Relaxed crystal structures

BaCuBi (P63/mmc), relaxed in PBE:
{"group": "P6_3/mmc", "cell": {"a": 4.758, "c": 9.63}, "sites": [["Ba", "2a", 0, 0, 0], ["Cu", "2c", "1/3", "2/3", 0.25], ["Bi", "2d", "1/3", "2/3", 0.75]]}

K2CuBi (Cmcm), relaxed in PBE:
{"group": "Cmcm", "cell": {"a": 10.863, "b": 8.016, "c": 6.477}, "sites": [["K", "8g", 0.1687, 0.6654, 0.25], ["Cu", "4a", 0, 0, 0], ["Bi", "4c", 0, 0.2555, 0.25]]}

KCuPo (P63/mmc), relaxed in PBE:
{"group": "P6_3/mmc", "cell": {"a": 4.64, "c": 10.399}, "sites": [["K", "2a", 0, 0, 0], ["Cu", "2c", "1/3", "2/3", 0.25], ["Po", "2d", "1/3", "2/3", 0.75]]}

La3Cu2AuBi4 (I-42d), relaxed in PBE:
{"group": "I-42d", "cell": {"a": 10.206, "c": 10.311}, "sites": [["La", "4a", 0, 0, 0], ["La", "8d", 0.3753, 0.25, 0.125], ["Au", "4b", 0, 0, 0.5], ["Cu", "8d", 0.874, 0.25, 0.125], ["Bi", "16e", 0.0842, 0.3271, 0.9648]]}
